Relaxed surfaces of Y3InS (Pnma)

Miller indices refer to the conventional cell with roughly a = 9.0 Å, b = 3.9 Å, c = 14.9 Å. A slab's termination, or an adsorbate's site, needn't be the most stable one. Unless it was free, the lattice is the bulk crystal's, which may come from another functional.

A (103) slab (8 In, 8 S and 24 Y atoms, net moment 1.4 μB), relaxed in RPBE:
40
Lattice="3.9667 0 0 0 31.1885 0 0 0 22.8637" pbc="T T F"
Y 2.975 0.497 7.68
S 2.975 14.75 7.656
Y 0.992 3.92 7.904
Y 0.992 28.475 7.852
Y 0.992 12.866 8.101
Y 0.992 16.665 8.221
In 0.992 20.143 8.841
Y 0.992 8.344 8.939
In 0.992 25.504 9.113
S 0.992 1.608 9.228
Y 2.975 22.842 9.307
In 2.975 10.768 9.443
S 2.975 29.524 9.374
In 2.975 5.832 9.501
Y 2.975 14.584 10.566
Y 2.975 18.297 10.691
Y 2.975 2.603 10.836
S 0.992 16.43 10.873
Y 0.992 30.658 10.908
Y 2.975 27.358 11.03
Y 0.992 11.837 11.834
Y 0.992 5.403 12.028
Y 2.975 8.537 11.956
S 2.975 22.765 11.991
Y 0.992 20.897 12.173
Y 0.992 24.611 12.298
In 0.992 2.175 13.363
In 0.992 28.426 13.421
S 0.992 9.671 13.49
S 2.975 6.398 13.636
Y 0.992 16.352 13.557
In 2.975 13.691 13.751
Y 2.975 30.851 13.925
In 2.975 19.052 14.023
Y 2.975 22.529 14.643
Y 2.975 26.328 14.763
Y 2.975 4.086 14.96
Y 2.975 10.72 15.012
Y 0.992 7.509 15.184
S 0.992 24.444 15.207

A (103) slab with N added as an adsorbate (16 In, 1 N, 16 S and 48 Y atoms, net moment 1.4 μB), relaxed in RPBE with the first 40 atoms held:
81
Lattice="7.9335 0 0 0 31.1885 0 0 0 22.8637" pbc="T T F"
Y 2.975 0.497 6.43
Y 6.942 0.497 6.43
S 2.975 14.75 6.406
S 6.942 14.75 6.406
Y 0.992 28.475 6.602
Y 4.958 28.475 6.602
Y 0.992 3.92 6.654
Y 4.958 3.92 6.654
Y 0.992 12.866 6.851
Y 4.958 12.866 6.851
Y 0.992 16.665 6.971
Y 4.958 16.665 6.971
In 0.992 20.143 7.591
In 4.958 20.143 7.591
Y 0.992 8.344 7.689
Y 4.958 8.344 7.689
In 0.992 25.504 7.863
In 4.958 25.504 7.863
S 0.992 1.608 7.978
S 4.958 1.608 7.978
Y 2.975 22.842 8.057
Y 6.942 22.842 8.057
S 2.975 29.524 8.124
S 6.942 29.524 8.124
In 2.975 10.768 8.193
In 6.942 10.768 8.193
In 2.975 5.832 8.251
In 6.942 5.832 8.251
Y 2.975 14.584 9.316
Y 6.942 14.584 9.316
Y 2.975 18.297 9.441
Y 6.942 18.297 9.441
Y 2.975 2.603 9.586
Y 6.942 2.603 9.586
S 0.992 16.43 9.623
S 4.958 16.43 9.623
Y 0.992 30.658 9.658
Y 4.958 30.658 9.658
Y 2.975 27.358 9.78
Y 6.942 27.358 9.78
Y 2.975 8.519 10.649
Y 0.977 11.835 10.602
Y 4.974 11.835 10.602
Y 6.942 8.519 10.703
S 2.975 22.764 10.742
S 6.942 22.764 10.741
Y 0.964 5.411 10.789
Y 4.986 5.411 10.789
Y 0.992 20.895 10.912
Y 4.958 20.895 10.912
Y 0.992 24.61 11.04
Y 4.959 24.61 11.04
In 0.975 2.176 12.113
In 4.975 2.176 12.113
In 0.996 28.426 12.18
In 4.955 28.426 12.18
S 1.01 9.644 12.262
S 4.941 9.644 12.262
Y 1.008 16.38 12.314
Y 4.943 16.38 12.314
S 2.975 6.379 12.352
S 6.942 6.427 12.509
In 2.975 13.699 12.499
In 6.942 13.764 12.481
Y 6.942 30.847 12.674
Y 2.975 30.862 12.665
In 2.975 19.067 12.777
In 6.942 19.062 12.772
Y 2.975 22.522 13.391
Y 6.942 22.522 13.392
Y 2.975 26.318 13.512
Y 6.942 26.319 13.509
Y 2.975 4.046 13.697
Y 6.942 4.077 13.732
Y 6.942 10.815 13.667
Y 2.975 10.552 13.948
S 0.992 24.436 13.952
S 4.958 24.436 13.952
Y 1.198 7.583 14.117
Y 4.752 7.583 14.117
N 2.975 8.609 14.85

A (103) slab (16 In, 16 S and 48 Y atoms, net moment 3.2 μB), relaxed in RPBE with the first 40 atoms held:
80
Lattice="7.9335 0 0 0 31.1885 0 0 0 22.8637" pbc="T T F"
Y 2.975 0.497 6.43
Y 6.942 0.497 6.43
S 2.975 14.75 6.406
S 6.942 14.75 6.406
Y 0.992 28.475 6.602
Y 4.958 28.475 6.602
Y 0.992 3.92 6.654
Y 4.958 3.92 6.654
Y 0.992 12.866 6.851
Y 4.958 12.866 6.851
Y 0.992 16.665 6.971
Y 4.958 16.665 6.971
In 0.992 20.143 7.591
In 4.958 20.143 7.591
Y 0.992 8.344 7.689
Y 4.958 8.344 7.689
In 0.992 25.504 7.863
In 4.958 25.504 7.863
S 0.992 1.608 7.978
S 4.958 1.608 7.978
Y 2.975 22.842 8.057
Y 6.942 22.842 8.057
S 2.975 29.524 8.124
S 6.942 29.524 8.124
In 2.975 10.768 8.193
In 6.942 10.768 8.193
In 2.975 5.832 8.251
In 6.942 5.832 8.251
Y 2.975 14.584 9.316
Y 6.942 14.584 9.316
Y 2.975 18.297 9.441
Y 6.942 18.297 9.441
Y 2.975 2.603 9.586
Y 6.942 2.603 9.586
S 0.992 16.43 9.623
S 4.958 16.43 9.623
Y 0.992 30.658 9.658
Y 4.958 30.658 9.658
Y 2.975 27.358 9.78
Y 6.942 27.358 9.78
Y 0.994 11.841 10.588
Y 4.956 11.841 10.588
Y 2.975 8.542 10.705
Y 6.942 8.546 10.706
S 2.975 22.759 10.742
S 6.942 22.759 10.741
Y 0.99 5.407 10.781
Y 4.96 5.407 10.781
Y 0.992 20.891 10.918
Y 4.959 20.891 10.918
Y 0.992 24.606 11.037
Y 4.958 24.606 11.037
In 0.994 2.175 12.117
In 4.956 2.175 12.117
S 0.992 9.674 12.241
S 4.958 9.674 12.241
In 0.992 28.432 12.18
In 4.958 28.432 12.18
Y 0.991 16.349 12.31
Y 4.959 16.349 12.31
S 2.975 6.403 12.383
S 6.942 6.409 12.385
In 2.975 13.692 12.496
In 6.942 13.69 12.497
Y 2.975 30.859 12.676
Y 6.942 30.861 12.672
In 2.975 19.048 12.771
In 6.942 19.047 12.77
Y 2.975 22.522 13.393
Y 6.942 22.522 13.392
Y 2.975 26.32 13.502
Y 6.942 26.32 13.502
Y 2.975 4.096 13.713
Y 6.942 4.096 13.702
Y 2.975 10.722 13.765
Y 6.942 10.721 13.763
Y 0.992 7.51 13.933
Y 4.958 7.51 13.933
S 0.991 24.439 13.945
S 4.959 24.439 13.945

A (103) slab (12 In, 12 S and 36 Y atoms, net moment 6.5 μB), relaxed in r2SCAN+rVV10:
60
Lattice="3.913 0 0 0 30.7821 0 0 0 27.065" pbc="T T F"
Y 2.935 0.518 7.587
S 2.935 14.47 7.596
Y 0.978 28.054 7.728
Y 0.978 4.035 7.965
Y 0.978 12.622 8.049
Y 0.978 16.392 8.077
In 0.978 19.956 8.935
Y 0.978 8.387 8.97
S 0.978 1.622 9.12
In 0.978 25.157 9.128
S 2.935 29.15 9.218
Y 2.935 22.575 9.359
In 2.935 5.933 9.506
In 2.935 10.807 9.678
Y 2.935 14.335 10.477
Y 2.935 18.041 10.53
Y 2.935 2.614 10.743
S 0.978 16.18 10.692
Y 0.978 30.251 10.748
Y 2.935 27.026 10.868
Y 2.935 8.48 11.947
Y 0.978 5.308 11.952
Y 0.978 11.783 12.055
S 2.935 22.445 12.09
Y 0.978 20.567 12.157
Y 0.978 24.334 12.244
In 0.978 27.977 13.218
In 0.978 2.192 13.262
Y 0.978 16.154 13.324
S 2.935 6.288 13.547
S 0.978 9.541 13.518
Y 2.935 30.457 13.741
In 2.935 13.637 13.803
In 2.935 18.634 13.847
Y 2.935 22.277 14.821
Y 2.935 26.044 14.908
Y 2.935 4.045 15.01
S 0.978 24.166 14.975
Y 0.978 7.349 15.118
Y 2.935 10.521 15.112
Y 0.978 19.585 16.197
Y 0.978 13.215 16.322
Y 2.935 16.36 16.317
S 2.935 30.431 16.373
Y 0.978 28.57 16.534
Y 0.978 1.494 16.588
In 0.978 5.022 17.387
In 0.978 9.895 17.559
Y 0.978 24.036 17.706
S 0.978 17.461 17.847
S 2.935 14.207 17.945
In 2.935 21.454 17.937
Y 2.935 7.442 18.094
In 2.935 26.655 18.13
Y 2.935 3.207 19.016
Y 2.935 30.219 18.988
Y 2.935 11.793 19.1
Y 2.935 18.557 19.337
S 0.978 1.359 19.469
Y 0.978 15.311 19.478

A (102) slab (8 In, 8 S and 24 Y atoms, net moment 8.8 μB), relaxed in r2SCAN+rVV10 with the first 18 atoms held:
40
Lattice="3.913 0 0 0 23.2702 0 0 0 25.7223" pbc="T T F"
Y 2.935 12.233 10.796
Y 0.978 5.718 11.048
Y 0.978 1.207 11.293
S 2.935 7.553 11.34
In 2.935 21.872 11.3
Y 0.978 15.458 11.455
Y 0.978 9.394 11.757
Y 2.935 18.553 12.027
In 2.935 3.543 12.372
In 0.978 12.747 13.35
Y 0.978 21.008 13.695
Y 2.935 6.897 13.965
Y 2.935 0.833 14.267
S 0.978 8.737 14.382
Y 2.935 15.084 14.429
In 0.978 17.689 14.423
Y 2.935 10.573 14.675
Y 0.978 4.057 14.926
In 0.978 5.879 7.963
Y 0.978 13.897 8.017
Y 2.935 23.142 8.431
S 0.978 1.697 8.458
Y 2.935 17.049 8.531
Y 2.935 8.258 8.682
In 0.978 10.788 8.787
Y 2.935 3.536 8.893
Y 0.978 20.347 9.333
S 2.935 14.662 9.724
S 0.978 17.852 10.253
S 2.935 21.709 15.469
S 0.978 1.629 15.998
Y 2.935 19.214 16.389
Y 0.978 12.754 16.829
In 2.935 5.503 16.935
Y 0.978 8.032 17.04
Y 0.978 22.512 17.191
S 2.935 14.593 17.264
Y 0.978 16.418 17.292
Y 2.935 2.394 17.705
In 2.935 10.412 17.76

A (001) slab (4 In, 4 S and 12 Y atoms, net moment 0.6 μB), relaxed in r2SCAN+rVV10 with the first 8 atoms held:
20
Lattice="3.913 0 0 0 9.0115 0 0 0 29.1326" pbc="T T F"
In 0.978 3.874 11.827
Y 2.935 6.366 12.47
Y 2.935 1.86 13.48
In 0.978 8.38 14.123
Y 0.978 4.774 15.01
S 2.935 3.085 15.852
Y 2.935 7.533 16.524
Y 0.978 1.478 16.786
Y 2.935 8.673 7.732
S 0.978 1.448 8.342
Y 0.978 5.972 9.158
Y 2.935 2.94 9.5
S 2.935 7.567 10.113
Y 0.978 0.247 10.904
S 0.978 5.936 17.483
Y 2.935 4.207 18.323
In 2.935 0.567 19.136
Y 0.978 7.134 19.926
Y 0.978 2.476 20.783
In 2.935 4.978 21.315

A (101) slab (8 In, 8 S and 24 Y atoms, net moment 6.9 μB), relaxed in r2SCAN+rVV10:
40
Lattice="3.913 0 0 0 17.2592 0 0 0 29.4737" pbc="T T F"
S 0.978 13.814 7.702
Y 2.935 2.153 7.768
Y 0.978 16.463 7.952
Y 0.978 11.211 8.211
S 0.978 3.956 8.335
In 0.978 8.132 9.231
Y 2.935 5.585 9.362
Y 2.935 13.862 9.645
In 2.935 0.175 10.277
Y 2.935 10.067 10.847
Y 0.978 2.678 10.86
In 0.978 12.458 11.8
Y 0.978 15.713 12.12
Y 0.978 6.916 12.168
In 2.935 4.441 12.669
S 2.935 8.575 13.103
Y 2.935 1.257 13.604
S 2.935 15.822 13.988
Y 0.978 10.169 14.121
Y 2.935 13.159 14.248
Y 0.978 4.1 15.225
Y 2.935 7.09 15.352
S 0.978 1.437 15.485
Y 0.978 16.002 15.87
S 0.978 8.684 16.371
In 0.978 12.818 16.804
Y 2.935 10.343 17.306
Y 2.935 1.546 17.354
In 2.935 4.802 17.674
Y 0.978 7.192 18.627
Y 2.935 14.582 18.613
In 0.978 17.084 19.197
Y 0.978 3.397 19.829
Y 0.978 11.674 20.112
In 2.935 9.127 20.243
S 2.935 13.303 21.138
Y 2.935 6.048 21.263
Y 2.935 0.796 21.522
Y 0.978 15.106 21.706
S 2.935 3.446 21.772

A (203) slab (16 In, 16 S and 48 Y atoms, net moment 14.5 μB), relaxed in r2SCAN+rVV10 with the first 32 atoms held:
80
Lattice="3.913 0 0 0 39.9694 0 0 0 27.8772" pbc="T T F"
Y 2.935 30.108 11.535
Y 0.978 12.42 11.797
S 2.935 21.48 11.776
In 0.978 35.986 11.76
Y 0.978 27.16 12.081
S 0.978 31.87 12.21
S 2.935 14.195 12.349
Y 2.935 18.905 12.478
In 2.935 10.078 12.798
S 0.978 24.585 12.782
Y 2.935 33.645 12.761
Y 0.978 15.957 13.024
Y 2.935 38.145 13.161
Y 0.978 4.144 13.28
In 0.978 0.755 13.527
Y 0.978 22.002 13.59
Y 2.935 7.125 14.287
In 2.935 28.372 14.351
Y 2.935 24.983 14.598
Y 0.978 30.952 14.716
Y 2.935 13.17 14.854
S 2.935 4.543 15.095
In 0.978 19.049 15.079
Y 0.978 35.452 15.116
Y 0.978 10.223 15.399
S 0.978 14.933 15.528
S 2.935 37.227 15.668
Y 2.935 1.968 15.797
S 0.978 7.648 16.101
Y 2.935 16.708 16.08
In 2.935 33.111 16.117
Y 0.978 38.989 16.342
Y 2.935 1.035 7.721
In 2.935 22.435 7.911
Y 0.978 24.929 8.048
Y 2.935 18.929 8.087
S 2.935 38.395 8.317
Y 2.935 6.984 8.361
S 0.978 8.816 8.561
In 0.978 13.009 8.748
Y 0.978 29.147 8.694
S 2.935 31.015 8.809
Y 0.978 4.078 8.85
Y 2.935 10.565 9.297
Y 2.935 35.897 9.266
S 0.978 1.466 9.495
In 2.935 26.898 9.548
Y 0.978 32.791 9.679
Y 2.935 15.222 9.824
Y 0.978 21.017 9.955
Y 0.978 38.868 10.193
In 0.978 17.744 10.25
Y 2.935 24.039 10.969
In 2.935 5.366 11.081
Y 2.935 1.937 11.291
Y 0.978 7.986 11.286
Y 2.935 21.142 16.591
Y 0.978 27.191 16.587
In 0.978 23.761 16.796
Y 0.978 5.088 16.908
In 2.935 11.383 17.627
Y 2.935 30.229 17.684
Y 2.935 8.11 17.923
Y 0.978 13.905 18.053
Y 2.935 36.306 18.199
In 0.978 2.229 18.329
S 2.935 27.662 18.382
Y 0.978 18.563 18.58
Y 0.978 33.2 18.611
Y 2.935 25.049 19.027
In 2.935 16.118 19.13
S 0.978 38.082 19.068
Y 2.935 39.95 19.183
S 2.935 20.311 19.316
Y 0.978 22.143 19.517
S 0.978 30.702 19.56
Y 2.935 4.199 19.829
Y 0.978 10.199 19.791
In 0.978 6.692 19.966
Y 0.978 28.092 20.156

A (110) slab (12 In, 12 S and 36 Y atoms, net moment 11 μB), relaxed in r2SCAN+rVV10:
60
Lattice="9.8244 0 0 0 14.7198 0 0 0 26.3804" pbc="T T F"
Y 7.823 3.162 7.956
S 8.881 0.731 8.059
Y 8.838 7.252 8.301
In 4.806 2.53 8.697
Y 0.164 13.082 8.726
Y 5.586 5.684 8.983
S 6.486 8.244 9.071
In 0.757 9.891 9.303
Y 6.681 14.537 9.343
Y 2.141 4.099 9.47
Y 3.139 0.08 9.792
S 3.165 6.531 9.771
Y 7.599 10.629 9.775
In 8.985 4.859 10.245
Y 4.178 9.004 10.348
Y 9.673 1.635 10.623
In 5.011 12.199 10.666
Y 0.996 7.4 11.13
S 0.944 13.939 11.117
Y 6.383 3.23 11.325
S 7.357 0.778 11.734
Y 7.281 7.276 11.655
Y 2.049 11.566 11.657
In 3.247 2.481 11.925
Y 8.429 13.07 12.183
Y 4.013 5.717 12.339
In 9.196 9.848 12.468
S 4.996 8.196 12.802
Y 5.086 14.547 12.827
Y 0.628 4.138 13.118
Y 6.08 10.582 13.262
Y 1.622 0.173 13.554
S 1.712 6.524 13.578
In 7.336 4.871 13.912
Y 2.694 9.003 14.041
Y 8.103 1.649 14.198
In 3.46 12.239 14.455
S 9.175 13.942 14.646
Y 4.658 3.154 14.724
Y 9.251 7.443 14.726
Y 0.325 11.489 15.056
S 5.763 0.781 15.263
Y 5.711 7.32 15.25
In 1.697 2.521 15.714
Y 6.858 13.085 15.757
Y 2.53 5.716 16.032
In 7.547 9.861 16.136
Y 8.932 4.091 16.605
S 3.542 8.188 16.61
Y 3.568 14.64 16.589
Y 4.566 10.621 16.911
Y 0.027 0.183 17.037
In 5.95 4.828 17.078
S 0.221 6.476 17.309
Y 1.121 9.035 17.398
Y 6.543 1.638 17.654
In 1.902 12.19 17.684
Y 7.693 7.468 18.079
S 7.651 13.989 18.321
Y 8.709 11.557 18.424

A (111) slab (12 In, 12 S and 36 Y atoms, net moment 9.7 μB), relaxed in r2SCAN+rVV10:
60
Lattice="9.8244 0 0 1.5585 15.151 0 0 0 25.2238" pbc="T T F"
Y 10.452 8.206 7.833
Y 4.708 0.983 7.884
Y 7.237 6.402 8.182
In 7.953 13.34 8.235
Y 3.754 4.774 8.364
S 3.913 14.909 8.387
Y 5.036 12.516 8.696
Y 1.414 2.22 8.932
S 8.092 8.815 8.852
In 0.633 5.347 9.007
S 4.792 7.09 9.095
In 2.455 10.576 9.178
Y 1.621 13.83 9.475
S 8.853 1.178 9.553
Y 9.185 11.02 9.932
Y 7.881 3.602 9.995
Y 5.827 9.308 10.247
In 4.757 2.719 10.445
Y 2.552 7.663 10.513
Y 6.669 0.05 10.63
Y 3.153 0.031 11.138
Y 8.853 7.279 11.123
In 6.694 12.436 11.373
Y 5.555 5.738 11.454
Y 2.048 4.12 11.75
Y 3.625 11.663 11.892
S 2.42 14.033 12.029
Y 9.703 1.38 12.259
In 1.004 9.763 12.334
S 6.599 8.01 12.468
S 3.225 6.291 12.755
In 8.82 4.538 12.89
Y 9.946 12.921 12.965
S 7.404 0.268 13.195
Y 6.199 2.637 13.332
Y 7.776 10.181 13.474
Y 4.27 8.563 13.77
In 3.13 1.864 13.851
Y 0.971 7.021 14.101
Y 6.671 14.269 14.086
Y 3.155 14.251 14.594
Y 7.272 6.638 14.711
In 5.068 11.582 14.778
Y 3.998 4.993 14.977
Y 1.943 10.699 15.228
Y 0.64 3.281 15.292
Y 8.203 0.471 15.749
S 10.795 13.122 15.671
In 7.37 3.725 16.046
S 5.032 7.211 16.129
In 9.191 8.954 16.217
Y 8.41 12.08 16.292
S 1.732 5.486 16.372
Y 4.788 1.785 16.528
S 7.47 14.543 16.837
Y 6.07 9.527 16.859
In 1.871 0.961 16.989
Y 2.588 7.899 17.042
Y 5.116 13.318 17.34
Y 9.196 6.095 17.391
